Relaxed surfaces of Sc6Ni2Mg (Immm)

Miller indices refer to the conventional cell with roughly a = 8.8 Å, b = 9.0 Å, c = 9.4 Å. A slab's termination, or an adsorbate's site, needn't be the most stable one. Unless it was free, the lattice is the bulk crystal's, which may come from another functional.

A (110) slab (8 Mg, 16 Ni and 48 Sc atoms), relaxed in r2SCAN:
72
Lattice="9.3999 0 0 0 12.5844 0 0 0 27.4817" pbc="T T F"
Mg 4.7 8.892 7.368
Mg 0 9.829 7.4
Sc 0 0.368 8.353
Sc 4.7 5.981 8.398
Sc 2.711 10.84 8.869
Sc 6.689 10.84 8.869
Sc 1.813 4.41 8.96
Sc 7.587 4.41 8.96
Sc 1.666 7.687 9.288
Sc 7.734 7.687 9.288
Sc 3.121 1.449 9.42
Sc 6.279 1.449 9.42
Ni 4.7 11.923 9.868
Ni 0 5.618 10.035
Ni 1.3 0.084 10.423
Ni 8.1 0.084 10.423
Ni 3.391 6.301 10.444
Ni 6.009 6.301 10.444
Sc 4.7 8.739 10.45
Sc 0 10.286 10.64
Sc 0 2.503 10.662
Sc 4.7 3.938 10.781
Ni 0 7.509 11.511
Ni 4.7 1.164 11.581
Sc 3.021 11.495 11.878
Sc 6.378 11.495 11.878
Sc 1.722 5.174 11.968
Sc 7.678 5.174 11.968
Sc 2.183 8.303 12.336
Sc 7.217 8.303 12.336
Sc 2.546 2 12.467
Sc 6.854 2 12.467
Sc 0 0.022 12.985
Sc 4.7 6.309 12.994
Mg 0 9.602 13.665
Mg 4.7 9.623 13.688
Mg 0 3.349 13.793
Mg 4.7 3.369 13.817
Sc 4.7 0.365 14.497
Sc 0 6.662 14.488
Sc 2.154 10.972 15.014
Sc 7.246 10.972 15.014
Sc 2.517 4.668 15.145
Sc 6.883 4.668 15.145
Sc 2.978 7.797 15.514
Sc 6.422 7.797 15.514
Sc 1.679 1.477 15.603
Sc 7.721 1.477 15.603
Ni 0 11.808 15.9
Ni 4.7 5.463 15.971
Sc 0 9.033 16.701
Sc 4.7 2.686 16.841
Sc 4.7 10.469 16.819
Sc 0 4.233 17.032
Ni 1.309 6.671 17.038
Ni 8.091 6.671 17.038
Ni 3.4 0.303 17.059
Ni 6 0.303 17.059
Ni 4.7 7.354 17.447
Ni 0 1.049 17.614
Sc 1.579 11.522 18.062
Sc 7.821 11.522 18.062
Sc 3.034 5.284 18.194
Sc 6.366 5.284 18.194
Sc 2.887 8.561 18.522
Sc 6.513 8.561 18.522
Sc 1.989 2.132 18.613
Sc 7.411 2.132 18.613
Sc 4.7 0.02 19.129
Sc 0 6.991 19.084
Mg 4.7 3.143 20.082
Mg 0 4.08 20.114

A (110) slab (4 Mg, 8 Ni and 24 Sc atoms), relaxed in r2SCAN with the first 13 atoms held:
36
Lattice="7.8537 0 0 -2.2285 7.5309 0 0 0 26.8345" pbc="T T F"
Ni 1.948 4.411 11.526
Sc 2.685 1.757 11.85
Sc 4.703 4.457 11.85
Sc -0.096 3.197 12.419
Sc 2.532 6.716 12.419
Sc 7.833 0.015 13.094
Mg 5.178 1.999 13.741
Mg 0.137 5.764 13.741
Sc 2.523 3.982 14.388
Sc 2.599 0.8 15.063
Sc 5.596 4.812 15.063
Sc -0.183 2.241 15.631
Sc 3.425 7.071 15.631
Mg 5.505 1.755 7.278
Mg 0.118 5.778 7.328
Sc 7.811 0.032 8.37
Sc 3.02 1.035 8.898
Sc 5.49 4.341 8.898
Sc 0.7 3.295 9.361
Sc 2.664 5.925 9.361
Ni 3.414 3.316 9.802
Ni 0.714 1.06 10.474
Sc 5.813 1.524 10.472
Ni 4.812 6.545 10.474
Sc -0.362 6.137 10.741
Ni -1.588 7.053 15.925
Sc 0.674 5.363 16.802
Sc 4.509 2.499 16.918
Ni 1.758 2.92 17.081
Ni 3.324 5.017 17.081
Ni 6.98 0.653 17.609
Sc 1.766 0.657 18.091
Sc 5.496 5.651 18.091
Sc -0.636 2.859 18.622
Sc 2.703 7.33 18.622
Sc 2.65 3.887 19.103

A (100) slab (6 Mg, 12 Ni and 36 Sc atoms), relaxed in r2SCAN:
54
Lattice="8.9893 0 0 0 9.3999 0 0 0 27.4206" pbc="T T F"
Sc 4.495 3.118 7.683
Mg 0 4.7 7.733
Sc 4.495 6.282 7.683
Sc 2.822 0 7.895
Sc 6.168 0 7.895
Mg 0 0 9.238
Ni 4.495 1.296 9.216
Ni 3.204 4.7 9.231
Ni 5.785 4.7 9.231
Ni 4.495 8.104 9.216
Sc 1.75 2.704 9.476
Sc 7.24 2.704 9.476
Sc 1.75 6.696 9.476
Sc 7.24 6.696 9.476
Sc 4.495 3.063 11.041
Sc 4.495 6.337 11.041
Sc 2.849 0 11.083
Sc 6.14 0 11.083
Sc 0 1.622 12.011
Sc 1.622 4.7 11.969
Sc 7.368 4.7 11.969
Sc 0 7.778 12.011
Ni 1.363 0 13.71
Mg 4.495 0 13.71
Ni 7.627 0 13.71
Sc 2.624 2.192 13.71
Sc 6.366 2.192 13.71
Ni 0 3.456 13.71
Mg 4.495 4.7 13.71
Ni 0 5.944 13.71
Sc 2.624 7.208 13.71
Sc 6.366 7.208 13.71
Sc 0 1.622 15.409
Sc 0 7.778 15.409
Sc 1.622 4.7 15.452
Sc 7.368 4.7 15.452
Sc 2.849 0 16.338
Sc 6.14 0 16.338
Sc 4.495 3.063 16.38
Sc 4.495 6.337 16.38
Sc 1.75 2.704 17.944
Sc 7.24 2.704 17.944
Sc 1.75 6.696 17.944
Sc 7.24 6.696 17.944
Mg 0 0 18.182
Ni 4.495 1.296 18.205
Ni 3.204 4.7 18.189
Ni 5.785 4.7 18.189
Ni 4.495 8.104 18.205
Sc 2.822 0 19.525
Sc 6.168 0 19.525
Sc 4.495 3.118 19.738
Mg 0 4.7 19.688
Sc 4.495 6.282 19.738

A (101) slab (8 Mg, 16 Ni and 48 Sc atoms), relaxed in r2SCAN:
72
Lattice="7.8537 0 0 2.4353 14.7433 0 0 0 27.7536" pbc="T T F"
Mg 7.621 5.62 7.418
Ni 4.34 2.389 8.43
Sc 2.216 3.907 8.394
Ni 9.478 9.897 8.441
Sc 7.29 11.383 8.401
Sc 2.432 7.253 8.949
Sc 7.052 2.565 8.952
Sc 4.313 9.942 9.038
Sc 7.625 14.628 9.036
Sc 2.175 0.728 9.085
Sc 2.464 12.462 9.08
Sc 5.126 4.983 9.216
Sc 7.357 8.236 9.186
Ni 1.438 2.731 10.5
Ni 3.019 5.056 10.529
Sc 8.087 5.332 10.537
Ni 6.577 10.182 10.528
Ni 8.197 12.449 10.503
Sc 5.378 12.684 10.597
Mg 7.655 0.157 10.667
Mg 4.938 7.505 10.664
Sc 4.209 2.475 10.812
Sc 9.387 9.952 10.814
Sc 7.299 2.657 12.148
Sc 2.477 7.009 12.152
Sc 4.596 9.983 12.213
Sc 7.639 14.326 12.21
Sc 2.108 0.581 12.535
Sc 2.63 12.566 12.532
Sc 5.318 5.193 12.585
Sc 7.254 7.947 12.579
Sc 2.195 3.97 13.007
Sc 7.331 11.305 13.039
Ni 8.006 5.399 13.055
Ni 5.286 12.732 13.096
Mg 4.699 2.198 13.87
Mg 1.986 9.58 13.884
Sc 7.208 0.472 14.715
Ni 6.533 6.378 14.699
Sc 4.491 7.808 14.747
Ni 3.835 13.788 14.658
Sc 7.285 3.83 15.175
Sc 1.368 6.584 15.168
Sc 4.578 11.196 15.218
Sc 6.491 13.955 15.221
Sc 2.09 1.795 15.54
Sc 9.335 12.195 15.543
Sc 4.209 4.768 15.602
Sc 7.24 9.12 15.605
Sc 5.153 1.825 16.939
Sc 2.477 9.302 16.941
Mg 1.747 4.272 17.089
Mg 6.885 11.621 17.086
Ni 7.962 1.596 17.226
Sc 6.452 6.445 17.217
Ni 3.667 6.721 17.224
Sc 3.742 13.836 17.156
Ni 5.247 9.046 17.253
Ni 8.777 14.071 17.25
Sc 1.559 6.794 18.537
Sc 7.182 3.541 18.567
Sc 2.372 1.836 18.716
Sc 4.511 11.049 18.669
Sc 9.349 11.892 18.718
Sc 6.657 14.059 18.674
Sc 4.253 4.524 18.805
Sc 7.488 9.212 18.802
Ni 5.061 1.88 19.313
Ni 2.346 9.389 19.323
Sc 7.249 0.394 19.353
Sc 4.469 7.87 19.36
Mg 6.918 6.157 20.336

A (011) slab (8 Mg, 16 Ni and 48 Sc atoms), relaxed in r2SCAN:
72
Lattice="7.8537 0 0 -2.0217 14.5846 0 0 0 27.8934" pbc="T T F"
Mg 0.001 0.007 7.486
Sc 2.766 1.871 7.811
Sc 5.733 9.201 7.857
Sc -0.384 3.053 8.723
Ni 4.613 3.18 8.732
Sc 5.621 5.872 8.725
Ni -0.215 10.433 8.73
Sc 2.643 10.351 8.701
Sc 0.703 13.121 8.691
Sc 5.369 0.636 9.539
Sc 2.553 4.829 9.484
Sc 0.5 7.895 9.46
Sc 5.525 12.036 9.521
Ni -0.25 5.165 10.011
Ni 2.731 12.468 9.999
Sc 0.647 0.426 10.451
Sc 3.609 7.768 10.499
Mg 3.01 2.094 10.693
Mg 6.041 9.349 10.727
Sc 0.574 10.978 10.939
Sc 5.397 3.702 10.953
Ni 1.369 6.255 11.358
Ni 4.26 13.511 11.422
Sc 0.649 3.538 11.906
Sc 6.453 6.596 11.907
Sc 3.634 10.813 11.924
Sc 1.5 13.926 11.92
Sc 6.355 1.09 12.778
Sc 3.352 5.505 12.762
Sc 1.422 8.38 12.757
Sc -1.548 12.783 12.774
Ni 1.236 0.842 12.948
Ni 4.169 8.136 12.961
Sc 3.262 2.221 13.586
Sc 6.203 9.504 13.599
Mg 0.943 11.262 13.943
Mg 5.851 3.973 13.951
Sc 0.591 5.732 14.294
Sc 3.531 13.015 14.307
Ni 2.625 7.099 14.932
Ni 5.557 14.394 14.946
Sc 0.488 2.453 15.119
Sc 5.372 6.856 15.137
Sc 3.441 9.731 15.131
Sc 0.439 14.146 15.116
Sc 5.293 1.31 15.973
Sc 3.16 4.423 15.97
Sc 0.341 8.639 15.987
Sc 6.144 11.698 15.988
Ni 2.534 1.724 16.471
Ni 5.425 8.981 16.535
Sc 1.396 11.534 16.94
Sc 6.219 4.258 16.955
Mg 0.753 5.887 17.167
Mg 3.784 13.142 17.2
Sc 0.315 0.225 17.442
Sc 3.184 7.468 17.394
Ni 4.062 2.768 17.894
Ni -0.81 10.071 17.882
Sc 3.446 0.015 18.355
Sc 1.269 3.2 18.373
Sc 6.293 7.34 18.433
Sc 4.241 10.407 18.409
Sc 6.091 2.114 19.202
Ni 7.009 4.803 19.163
Sc 4.15 4.884 19.193
Sc 1.173 9.363 19.168
Ni 2.181 12.056 19.161
Sc -0.676 12.183 19.171
Sc 1.06 6.035 20.037
Sc 4.027 13.364 20.083
Mg 0.961 0.644 20.407
